Relaxed surfaces of InY2Si2 (P4/mbm)

Miller indices refer to the conventional cell with roughly a = 7.2 Å, c = 4.1 Å. A slab's termination, or an adsorbate's site, needn't be the most stable one. Unless it was free, the lattice is the bulk crystal's, which may come from another functional.

A (110) slab (6 In, 12 Si and 12 Y atoms), relaxed in r2SCAN with the first 12 atoms held:
30
Lattice="4.2061 0 0 0 10.1742 0 0 0 29.9088" pbc="T T F"
Si 0 7.631 12.085
Y 2.103 2.544 12.737
In 0 0 13.452
In 0 5.087 13.452
Y 2.103 7.631 14.166
Si 0 2.544 14.819
Y 2.103 0.715 15.995
Y 2.103 4.373 15.995
Si 0 6.454 15.995
Si 0 8.807 15.995
Si 0 2.544 17.172
Y 2.103 7.631 17.824
Y 2.103 7.631 7.779
In 0 5.095 8.262
In 0 10.167 8.262
Y 2.103 2.544 9.043
Si 0 7.631 9.718
Si 0 1.357 10.819
Si 0 3.73 10.819
Y 2.103 5.818 10.953
Y 2.103 9.443 10.953
In 0 0.004 18.596
In 0 5.083 18.596
Y 2.103 2.544 19.315
Si 0 7.631 19.913
Si 0 1.36 21.025
Si 0 3.727 21.025
Y 2.103 5.798 21.249
Y 2.103 9.463 21.249
Si 0 7.631 22.231

A (110) slab (6 In, 12 Si and 12 Y atoms), relaxed in r2SCAN:
30
Lattice="4.2061 0 0 0 10.1742 0 0 0 30.5613" pbc="T T F"
In 0 0.015 7.825
Y 2.103 7.857 8.476
Si 0 2.535 9.047
Si 0 6.461 9.977
Y 2.103 4.306 10.105
Y 2.103 0.775 10.274
Si 0 8.811 10.262
Si 0 2.531 11.412
Y 2.103 7.575 12.014
In 0 5.053 12.657
In 0 10.153 12.757
Y 2.103 2.532 13.484
Si 0 7.587 14.1
Si 0 1.344 15.281
Si 0 3.697 15.281
Y 2.103 5.775 15.281
Y 2.103 9.41 15.281
Si 0 7.587 16.461
Y 2.103 2.532 17.078
In 0 10.153 17.804
In 0 5.053 17.904
Y 2.103 7.575 18.547
Si 0 2.531 19.149
Y 2.103 0.775 20.287
Si 0 8.811 20.299
Y 2.103 4.306 20.456
Si 0 6.461 20.584
Si 0 2.535 21.514
Y 2.103 7.857 22.085
In 0 0.015 22.736

A (210) slab (16 In, 32 Si and 32 Y atoms), relaxed in r2SCAN:
80
Lattice="4.2061 0 0 0 32.1736 0 0 0 28.1695" pbc="T T F"
In 0 30.729 7.816
Si 0 11.589 8.194
Si 0 23.719 8.181
Si 0 27.886 8.197
Si 0 7.438 8.3
Y 2.103 25.77 8.514
Y 2.103 9.495 8.559
Y 2.103 16.983 9.131
Y 2.103 0.687 9.246
In 0 19.391 9.245
Y 2.103 22.066 9.285
In 0 3.217 9.4
Y 2.103 5.822 9.44
Y 2.103 12.983 9.711
Y 2.103 29.146 9.896
Si 0 15.167 10.077
Si 0 10.885 10.401
Si 0 27.103 10.431
Si 0 31.165 10.579
In 0 24.244 10.789
In 0 8.037 10.895
Si 0 17.302 11.136
Si 0 1.21 11.329
Si 0 21.339 11.296
Si 0 5.156 11.494
Y 2.103 19.24 11.915
Y 2.103 3.109 12.133
In 0 12.873 12.335
Y 2.103 10.223 12.378
Y 2.103 15.51 12.377
Y 2.103 26.365 12.393
In 0 28.983 12.509
Y 2.103 31.623 12.671
Y 2.103 22.67 13.001
Y 2.103 6.535 13.151
Si 0 20.583 13.538
Si 0 8.517 13.734
Si 0 24.633 13.67
Si 0 4.458 13.777
In 0 17.69 13.954
In 0 1.614 14.216
Si 0 10.787 14.435
Si 0 14.846 14.392
Si 0 26.845 14.499
Si 0 30.894 14.632
Y 2.103 12.769 15.019
Y 2.103 28.808 15.168
Y 2.103 19.855 15.498
In 0 22.495 15.661
Y 2.103 3.794 15.793
In 0 6.431 15.835
Y 2.103 9.081 15.791
Y 2.103 25.113 15.776
Y 2.103 16.195 16.036
Y 2.103 0.064 16.254
Si 0 14.148 16.676
Si 0 18.094 16.84
Si 0 30.139 16.874
Si 0 2.002 17.034
In 0 11.267 17.275
In 0 27.234 17.381
Si 0 20.313 17.59
Si 0 24.375 17.738
Si 0 8.419 17.768
Si 0 4.137 18.093
Y 2.103 22.332 18.274
Y 2.103 6.321 18.459
Y 2.103 13.482 18.729
In 0 16.087 18.77
Y 2.103 18.617 18.923
Y 2.103 29.412 18.885
In 0 32.087 18.924
Y 2.103 2.321 19.039
Y 2.103 9.81 19.611
Y 2.103 25.708 19.655
Si 0 11.866 19.869
Si 0 7.715 19.975
Si 0 23.592 19.972
Si 0 27.759 19.989
In 0 20.749 20.353

A (100) slab (8 In, 16 Si and 16 Y atoms), relaxed in r2SCAN:
40
Lattice="4.2061 0 0 0 14.3885 0 0 0 29.6885" pbc="T T F"
In 0 10.949 7.772
Si 0 6.578 8.635
Si 0 13.648 8.627
Y 2.103 8.542 8.862
Y 2.103 1.156 9.025
Y 2.103 4.994 9.914
Y 2.103 12.127 10.067
Si 0 2.782 10.33
Si 0 9.973 10.489
In 0 7.223 11.22
In 0 0.01 11.282
Si 0 4.418 12.068
Si 0 11.615 12.179
Y 2.103 2.312 12.521
Y 2.103 9.503 12.58
Y 2.103 5.9 13.564
Y 2.103 13.105 13.604
Si 0 0.827 14.003
Si 0 8.013 14.007
In 0 3.594 14.806
In 0 10.795 14.883
Si 0 6.376 15.681
Si 0 13.562 15.685
Y 2.103 1.284 16.085
Y 2.103 8.488 16.124
Y 2.103 4.886 17.109
Y 2.103 12.077 17.168
Si 0 2.773 17.509
Si 0 9.97 17.621
In 0 14.378 18.407
In 0 7.166 18.469
Si 0 4.416 19.2
Si 0 11.607 19.358
Y 2.103 2.262 19.622
Y 2.103 9.394 19.774
Y 2.103 13.232 20.664
Y 2.103 5.847 20.827
Si 0 0.74 21.061
Si 0 7.81 21.053
In 0 3.439 21.917

A (310) slab (10 In, 20 Si and 20 Y atoms), relaxed in r2SCAN:
50
Lattice="4.2061 0 0 0 22.7502 0 0 0 25.6228" pbc="T T F"
Si 0 20.349 7.812
Y 2.103 13.494 7.924
Y 2.103 9.49 8.075
Si 0 7.55 8.245
Si 0 1.753 8.301
In 0 15.882 8.289
In 0 4.658 8.44
Y 2.103 22.358 8.384
Si 0 11.534 8.666
Y 2.103 18.572 8.713
Si 0 13.581 9.921
Y 2.103 6.547 10.114
Y 2.103 2.815 10.171
Si 0 0.71 10.429
In 0 20.536 10.464
In 0 9.097 10.564
Si 0 17.553 10.605
Y 2.103 11.692 10.988
Y 2.103 15.411 10.951
Si 0 4.672 11.238
Si 0 6.764 12.304
Y 2.103 22.464 12.267
Y 2.103 18.668 12.443
In 0 2.275 12.811
In 0 13.65 12.811
Si 0 16.524 12.751
Si 0 10.776 12.871
Y 2.103 8.632 13.18
Si 0 20.536 13.319
Y 2.103 4.836 13.356
Si 0 22.628 14.385
Y 2.103 15.608 14.635
Y 2.103 11.89 14.671
Si 0 9.747 15.018
In 0 18.204 15.059
Si 0 3.84 15.193
In 0 6.764 15.159
Y 2.103 1.735 15.452
Y 2.103 20.753 15.509
Si 0 13.719 15.702
Y 2.103 8.728 16.91
Si 0 15.766 16.956
Y 2.103 4.942 17.239
In 0 22.642 17.183
Si 0 2.797 17.322
In 0 11.419 17.334
Si 0 19.75 17.378
Y 2.103 17.811 17.547
Y 2.103 13.807 17.699
Si 0 6.951 17.81

A (201) slab (8 In, 16 Si and 16 Y atoms), relaxed in r2SCAN:
40
Lattice="7.1942 0 0 0 11.069 0 0 0 24.7657" pbc="T T F"
Si 6.328 1.366 7.697
Si 4.464 6.901 7.697
Y 4.917 3.914 7.931
Y 5.874 9.448 7.931
In 3.595 0.788 8.053
In 0.002 6.322 8.053
Y 1.264 3.205 8.677
Y 2.333 8.739 8.677
Si 0.826 0.204 8.826
Si 2.771 5.738 8.826
Si 6.405 4.612 10.343
Si 4.387 10.147 10.343
Y 5.912 1.603 10.672
Y 4.879 7.137 10.672
In 3.607 4.004 10.963
In 7.184 9.539 10.963
Y 2.313 0.93 11.396
Y 1.285 6.464 11.396
Si 0.823 3.481 11.634
Si 2.774 9.016 11.634
Si 4.42 2.291 13.131
Si 6.372 7.826 13.131
Y 5.91 4.843 13.369
Y 4.882 10.377 13.369
In 0.01 1.768 13.803
In 3.587 7.303 13.803
Y 2.315 4.17 14.093
Y 1.282 9.704 14.093
Si 2.807 1.16 14.423
Si 0.79 6.694 14.423
Si 6.368 0.034 15.94
Si 4.423 5.569 15.94
Y 4.861 2.568 16.089
Y 5.931 8.102 16.089
In 7.192 4.984 16.713
In 3.599 10.519 16.713
Y 1.32 1.859 16.834
Y 2.277 7.393 16.834
Si 2.73 4.406 17.069
Si 0.867 9.941 17.069

A (211) slab (20 In, 40 Si and 40 Y atoms), relaxed in r2SCAN:
100
Lattice="11.0093 0 0 4.8208 15.4756 0 0 0 28.0773" pbc="T T F"
In 0.027 0.068 7.728
Si 4.003 3.158 8.5
Si 11.883 10.879 8.509
In 6.275 1.519 8.624
Y 6.397 4.821 8.612
Si 11.351 5.036 8.616
Y 14.28 12.491 8.607
Si 8.244 12.804 8.607
In 3.177 9.217 8.677
Y 3.21 0.293 8.839
Y 11.128 8.002 8.877
Y 9.439 2.706 9.033
Y 6.3 10.462 9.077
Si 6.026 13.4 9.137
Si 9.154 5.63 9.181
Si 5.532 7.557 9.288
Si 13.489 15.271 9.28
Y 3.061 5.889 9.368
Y 10.972 13.631 9.36
In 9.431 10.582 9.686
In 1.565 2.872 9.769
Y 8.048 7.783 10.939
Y 0.143 0.022 11.084
Si 5.568 6.038 11.112
Si 13.48 13.767 11.124
Si 5.068 0.217 11.153
Si 12.969 7.949 11.161
Y 4.732 3.207 11.399
Y 12.628 10.939 11.403
In 7.907 4.373 11.457
In 4.796 12.127 11.489
Y 11.074 5.6 11.591
Y 7.983 13.345 11.589
Si 2.878 0.845 11.778
Si 10.776 8.578 11.785
Y 7.778 1.069 11.941
Si 10.267 2.756 11.876
Y 4.683 8.81 11.949
Si 7.176 10.511 11.868
In 3.186 5.817 12.7
In 11.086 13.566 12.703
Y 1.742 2.927 13.543
Y 9.652 10.669 13.538
Si 7.165 8.947 13.622
Si 10.246 1.224 13.652
Si 6.652 3.121 13.739
Si 3.557 10.855 13.741
Y 6.355 6.127 13.94
In 9.505 7.312 14.002
Y 14.267 13.863 13.956
Y 4.774 0.78 14.137
Y 12.692 8.52 14.121
In 6.445 15.07 14.075
Si 4.477 3.786 14.338
Si 12.393 11.527 14.336
Si 11.892 5.683 14.425
Y 9.387 3.98 14.534
Y 6.298 11.713 14.54
Si 8.785 13.435 14.456
In 7.942 1.089 15.378
In 4.863 8.817 15.375
Y 3.351 5.837 16.136
Y 11.267 13.573 16.128
Si 11.871 4.151 16.201
Si 8.774 11.871 16.21
Si 8.251 6.062 16.299
Si 5.174 13.805 16.292
Y 11.064 1.307 16.486
Y 7.967 9.038 16.488
In 3.222 2.534 16.62
In 11.154 10.256 16.588
Y 6.397 3.7 16.678
Y 14.331 11.444 16.675
Si 6.061 6.69 16.924
Si 13.99 14.433 16.916
Si 5.561 0.868 16.965
Y 10.986 6.885 16.993
Si 13.479 8.615 16.954
Y 7.902 14.599 17.139
In 9.564 4.035 18.309
In 6.518 11.8 18.391
Y 8.068 1.018 18.71
Y 4.978 8.752 18.717
Si 2.46 7.111 18.797
Si 10.418 14.825 18.789
Si 1.975 1.277 18.897
Si 9.924 8.982 18.94
Y 1.689 4.201 19.044
Y 9.65 11.921 19
Y 7.919 6.614 19.238
Y 4.821 14.38 19.2
In 12.773 13.165 19.401
Si 10.787 1.871 19.462
Y 4.732 2.086 19.465
In 4.854 5.387 19.454
Si 7.705 9.579 19.47
Y 12.679 9.891 19.471
Si 7.126 3.748 19.578
Si 4.066 11.504 19.568
In 11.102 6.839 20.349

A (221) slab (10 In, 20 Si and 20 Y atoms), relaxed in r2SCAN with the first 19 atoms held:
50
Lattice="10.1742 0 0 5.0871 9.8307 0 0 0 25.6527" pbc="T T F"
Si 7.631 8.872 11.31
Y 4.373 1.45 11.392
Y 10.889 1.45 11.392
Si 2.544 3.859 11.473
Y 7.631 5.996 12.003
Si 6.454 3.25 12.48
Si 8.807 3.25 12.48
In 5.087 8.165 12.48
In 10.174 8.165 12.48
Y 7.631 0.504 12.957
Si 2.544 2.641 13.487
Y 4.373 5.049 13.568
Y 10.889 5.049 13.568
Si 12.718 7.458 13.65
Y 7.631 9.595 14.18
In 5.087 1.934 14.656
In 10.174 1.934 14.656
Si 6.454 6.849 14.656
Si 8.807 6.849 14.656
Y 12.718 8.532 7.79
In 5.087 0.844 8.079
In 10.174 0.844 8.079
Si 3.711 5.886 8.165
Si 11.55 5.886 8.165
Y 2.544 3.196 8.621
Si 7.631 5.29 9.046
Si 2.544 0.199 9.203
Y 5.822 7.612 9.253
Y 9.439 7.612 9.253
Y 7.631 2.435 9.819
In 5.161 4.469 10.057
In 10.1 4.469 10.057
Si 11.522 9.508 10.268
Si 13.913 9.508 10.268
Y 12.718 6.751 10.845
Y 7.631 4.101 15.074
Si 12.718 6.251 15.684
Si 7.631 1.253 15.759
Y 10.911 8.614 15.866
Y 14.524 8.614 15.866
Y 2.544 3.346 16.333
Si 1.37 0.648 16.889
Si 3.717 0.648 16.889
In 5.087 5.582 17.059
In 10.175 5.582 17.059
Y 7.631 7.637 17.258
Si 7.631 0.152 17.809
Y 5.872 2.42 17.779
Y 9.389 2.42 17.779
Si 7.631 4.785 17.988

A (301) slab (20 In, 40 Si and 40 Y atoms), relaxed in r2SCAN:
100
Lattice="14.3885 0 0 0 14.5251 0 0 0 25.7163" pbc="T T F"
In 0.123 14.362 7.758
Y 12.145 11.988 7.869
Si 6.352 9.533 8.049
Y 4.786 11.892 7.954
Si 13.532 9.461 8.058
Si 2.813 13.933 8.399
Si 10.136 13.904 8.433
In 3.578 8.936 8.499
In 10.792 8.995 8.526
Y 1.294 11.427 8.704
Y 8.541 11.49 8.696
Y 5.87 6.601 8.784
Y 13.088 6.583 8.805
Si 4.436 4.07 9.042
Si 11.662 4.073 9.053
In 0.051 3.58 9.343
Si 8.04 8.542 9.324
Si 0.823 8.538 9.396
In 7.182 3.619 9.514
Y 4.809 1.186 9.709
Y 12.075 1.173 9.717
Y 2.31 6.037 9.673
Y 9.534 6.043 9.687
Si 6.364 13.151 9.977
Si 13.567 13.111 10.136
Si 2.759 3.18 10.435
Si 10.003 3.166 10.432
Y 8.499 0.634 10.533
Y 1.303 0.656 10.71
In 3.58 12.701 10.783
In 10.803 12.701 10.763
Y 13.124 10.233 10.94
Y 5.912 10.252 10.922
Si 11.584 7.723 11.042
Si 4.392 7.717 11.051
Si 7.985 12.296 11.494
Si 0.824 12.274 11.577
In 14.385 7.203 11.776
In 7.177 7.27 11.762
Y 2.318 9.726 11.751
Y 9.498 9.734 11.752
Y 4.872 4.846 11.903
Y 12.09 4.841 11.941
Si 6.397 2.304 12.027
Si 13.587 2.291 12.156
Si 2.783 6.863 12.53
Si 9.99 6.867 12.528
Y 1.285 4.309 12.816
Y 8.485 4.315 12.755
In 3.597 1.872 12.858
In 10.791 1.872 12.858
Y 5.91 13.961 12.901
Y 13.097 13.955 12.961
Si 4.412 11.406 13.187
Si 11.593 11.402 13.188
Si 7.996 1.454 13.561
Si 0.797 1.441 13.69
Y 2.323 13.424 13.813
Y 9.493 13.428 13.775
In 7.198 11.067 13.94
Y 4.876 8.544 13.965
Y 12.084 8.536 13.965
In 0.017 10.999 13.954
Si 6.37 5.996 14.139
Si 13.598 5.973 14.223
Si 9.999 10.546 14.674
Si 2.802 10.553 14.665
Y 1.282 8.018 14.795
Y 8.458 8.037 14.776
In 3.614 5.568 14.934
Y 5.891 3.089 15.006
In 10.78 5.568 14.954
Y 13.084 3.111 15.183
Si 4.435 0.564 15.281
Si 11.579 0.579 15.285
Si 8.016 5.159 15.581
Si 0.83 5.118 15.74
Y 2.386 2.559 16.008
Y 9.507 2.572 15.999
Y 4.884 12.233 16.043
Y 12.048 12.227 16.029
In 0.012 0.125 16.202
Si 6.371 9.732 16.321
In 7.143 0.165 16.373
Si 13.543 9.728 16.393
Si 2.758 14.2 16.674
Si 9.921 14.197 16.663
Y 1.324 11.669 16.932
Y 8.495 11.687 16.912
Y 5.901 6.842 17.012
Y 13.042 6.78 17.02
In 3.616 9.334 17.218
In 10.79 9.274 17.19
Si 4.382 4.337 17.317
Si 11.447 4.366 17.284
Si 0.843 8.736 17.667
Si 8.051 8.809 17.658
Y 9.438 6.281 17.847
Y 2.408 6.378 17.762
In 7.071 3.908 17.958
